Relaxed structures: Fm-3m Rh(110) on Pnma Ca2Ge(011)

8 cells of Rh(110) on 1 of Ca2Ge(011), with [001] along [100]; the film is strained by +0.4% and −4.9% in the plane and +1.3% along its normal. The learned potential PET-MAD placed the film on the substrate, for up to three pairs of terminations. DFT then relaxed up to 6 Å on each side of the interface, with the rest of the substrate held and the rest of the film rigid, and the same atoms of each slab alone.

The interface (Ca48Ge24Rh72), relaxed in r2SCAN+rVV10:
144
Lattice="7.6155 0 0 0 10.2095 0 0 0 50.4" pbc="T T F"
Ca 3.221 3.78 6.847
Ca 0.574 8.887 6.854
Ca 5.124 6.643 7.549
Ca 6.296 1.536 7.55
Ge 1.701 1.372 7.798
Ge 2.105 6.477 7.797
Ge 5.499 4.047 8.931
Ge 5.92 9.154 8.933
Ca 0.832 4.005 8.979
Ca 2.976 9.109 8.975
Ca 3.775 2.023 10.206
Ca 0.034 7.133 10.21
Ca 0.181 0.772 10.685
Ca 3.627 5.876 10.683
Ca 6.441 3.888 11.827
Ca 4.983 8.993 11.827
Ge 1.877 3.675 11.941
Ge 1.931 8.78 11.941
Ge 5.685 1.345 13.19
Ge 5.738 6.449 13.19
Ca 2.633 1.132 13.304
Ca 1.175 6.237 13.304
Ca 3.948 4.218 14.386
Ca 7.475 9.322 14.386
Ca 0.141 3.081 14.995
Ca 3.667 8.185 14.995
Ca 4.983 1.061 16.078
Ca 6.441 6.166 16.078
Ge 1.931 0.849 16.192
Ge 1.877 5.954 16.192
Ge 5.685 3.623 17.441
Ge 5.738 8.728 17.441
Ca 2.633 3.411 17.554
Ca 1.175 8.515 17.554
Ca 7.475 1.391 18.637
Ca 3.948 6.496 18.637
Ca 3.667 0.254 19.246
Ca 0.141 5.359 19.246
Ca 4.983 3.339 20.328
Ca 6.441 8.444 20.328
Ge 1.931 3.127 20.442
Ge 1.877 8.232 20.442
Ge 5.738 0.796 21.691
Ge 5.685 5.901 21.691
Ca 1.175 0.584 21.805
Ca 2.633 5.689 21.805
Ca 7.475 3.669 22.888
Ca 3.948 8.774 22.888
Ca 3.667 2.532 23.497
Ca 0.141 7.637 23.497
Ca 6.441 0.513 24.579
Ca 4.983 5.617 24.579
Ge 1.877 0.3 24.693
Ge 1.931 5.405 24.693
Ge 5.738 3.075 25.942
Ge 5.685 8.179 25.942
Ca 1.088 2.832 26.09
Ca 2.724 7.933 26.094
Ca 4.022 0.834 27.097
Ca 7.403 5.945 27.085
Ca 3.784 4.688 27.726
Ca 0.035 9.802 27.711
Ge 2.009 2.33 28.799
Ge 1.78 7.443 28.8
Ca 1.24 4.892 30.339
Ca 2.54 9.997 30.353
Ge 5.858 4.93 30.739
Ge 5.534 10.036 30.742
Ca 7.529 2.026 30.946
Ca 3.856 7.125 30.953
Ca 7.518 7.792 31.046
Ca 3.866 2.693 31.054
Rh 5.623 1.078 32.847
Rh 5.804 3.646 32.833
Rh 5.761 6.182 32.847
Rh 5.58 8.751 32.832
Rh 1.901 1.084 32.922
Rh 1.846 3.631 32.925
Rh 1.862 6.188 32.92
Rh 1.916 8.736 32.927
Rh 7.579 2.337 34.169
Rh 3.806 2.377 34.16
Rh 3.795 4.907 34.161
Rh 3.802 7.442 34.166
Rh 7.574 7.482 34.162
Rh 7.586 10.011 34.163
Rh 7.612 4.916 34.254
Rh 3.769 10.021 34.252
Rh 5.685 1.082 35.547
Rh 5.696 3.636 35.541
Rh 5.695 6.187 35.547
Rh 5.684 8.741 35.54
Rh 1.879 1.085 35.578
Rh 1.887 3.636 35.58
Rh 1.886 6.19 35.578
Rh 1.878 8.741 35.58
Rh 3.797 2.36 36.909
Rh 7.583 2.359 36.906
Rh 3.797 4.912 36.903
Rh 7.586 4.911 36.926
Rh 3.798 7.463 36.907
Rh 7.583 7.465 36.908
Rh 3.795 10.016 36.926
Rh 7.584 10.016 36.903
Rh 1.883 1.083 38.268
Rh 5.69 1.083 38.268
Rh 1.883 3.636 38.268
Rh 5.69 3.636 38.268
Rh 1.883 6.188 38.268
Rh 5.69 6.188 38.268
Rh 1.883 8.74 38.268
Rh 5.69 8.74 38.268
Rh 3.787 2.359 39.576
Rh 7.595 2.359 39.576
Rh 3.787 4.911 39.576
Rh 7.595 4.911 39.576
Rh 3.787 7.464 39.576
Rh 7.595 7.464 39.576
Rh 3.787 10.016 39.576
Rh 7.595 10.016 39.576
Rh 1.885 1.083 40.952
Rh 5.692 1.083 40.952
Rh 1.885 3.635 40.952
Rh 5.692 3.635 40.952
Rh 1.885 6.187 40.952
Rh 5.692 6.187 40.952
Rh 1.885 8.74 40.952
Rh 5.692 8.74 40.952
Rh 3.789 2.357 42.324
Rh 7.597 2.357 42.324
Rh 3.789 4.909 42.324
Rh 7.597 4.909 42.324
Rh 3.789 7.461 42.324
Rh 7.597 7.461 42.324
Rh 3.789 10.014 42.324
Rh 7.597 10.014 42.324
Rh 1.887 1.08 43.56
Rh 5.695 1.08 43.56
Rh 1.887 3.632 43.56
Rh 5.695 3.632 43.56
Rh 1.887 6.185 43.56
Rh 5.695 6.185 43.56
Rh 1.887 8.737 43.56
Rh 5.695 8.737 43.56

The strained slab of Fm-3m Rh(110) alone (Rh72), relaxed in r2SCAN+rVV10:
72
Lattice="7.6155 0 0 0 10.2095 0 0 0 24" pbc="T T F"
Rh 1.879 1.088 6.689
Rh 5.687 1.088 6.689
Rh 1.879 3.641 6.689
Rh 5.687 3.641 6.689
Rh 1.879 6.193 6.689
Rh 5.687 6.193 6.689
Rh 1.879 8.745 6.689
Rh 5.687 8.745 6.689
Rh 3.783 2.365 7.945
Rh 7.591 2.365 7.945
Rh 3.783 4.917 7.945
Rh 7.591 4.917 7.945
Rh 3.783 7.469 7.945
Rh 7.591 7.469 7.945
Rh 3.783 10.022 7.945
Rh 7.591 10.022 7.945
Rh 1.879 1.088 9.311
Rh 5.687 1.088 9.311
Rh 1.879 3.641 9.311
Rh 5.687 3.641 9.311
Rh 1.879 6.193 9.311
Rh 5.687 6.193 9.311
Rh 1.879 8.745 9.311
Rh 5.687 8.745 9.311
Rh 3.783 2.365 10.669
Rh 7.591 2.365 10.669
Rh 3.783 4.917 10.669
Rh 7.591 4.917 10.669
Rh 3.783 7.47 10.669
Rh 7.591 7.47 10.669
Rh 3.783 10.022 10.669
Rh 7.591 10.022 10.669
Rh 1.879 1.089 12.012
Rh 5.686 1.089 12.012
Rh 1.879 3.641 12.012
Rh 5.686 3.641 12.012
Rh 1.879 6.194 12.012
Rh 5.686 6.194 12.012
Rh 1.879 8.746 12.012
Rh 5.686 8.746 12.012
Rh 3.783 2.365 13.32
Rh 7.591 2.365 13.32
Rh 3.783 4.917 13.32
Rh 7.591 4.917 13.32
Rh 3.783 7.469 13.32
Rh 7.591 7.469 13.32
Rh 3.783 10.022 13.32
Rh 7.591 10.022 13.32
Rh 1.881 1.088 14.696
Rh 5.689 1.088 14.696
Rh 1.881 3.641 14.696
Rh 5.689 3.641 14.696
Rh 1.881 6.193 14.696
Rh 5.689 6.193 14.696
Rh 1.881 8.746 14.696
Rh 5.689 8.746 14.696
Rh 3.786 2.362 16.067
Rh 7.593 2.362 16.067
Rh 3.786 4.915 16.067
Rh 7.593 4.915 16.067
Rh 3.786 7.467 16.067
Rh 7.593 7.467 16.067
Rh 3.786 10.02 16.067
Rh 7.593 10.02 16.067
Rh 1.883 1.086 17.304
Rh 5.691 1.086 17.304
Rh 1.883 3.638 17.304
Rh 5.691 3.638 17.304
Rh 1.883 6.19 17.304
Rh 5.691 6.19 17.304
Rh 1.883 8.743 17.304
Rh 5.691 8.743 17.304
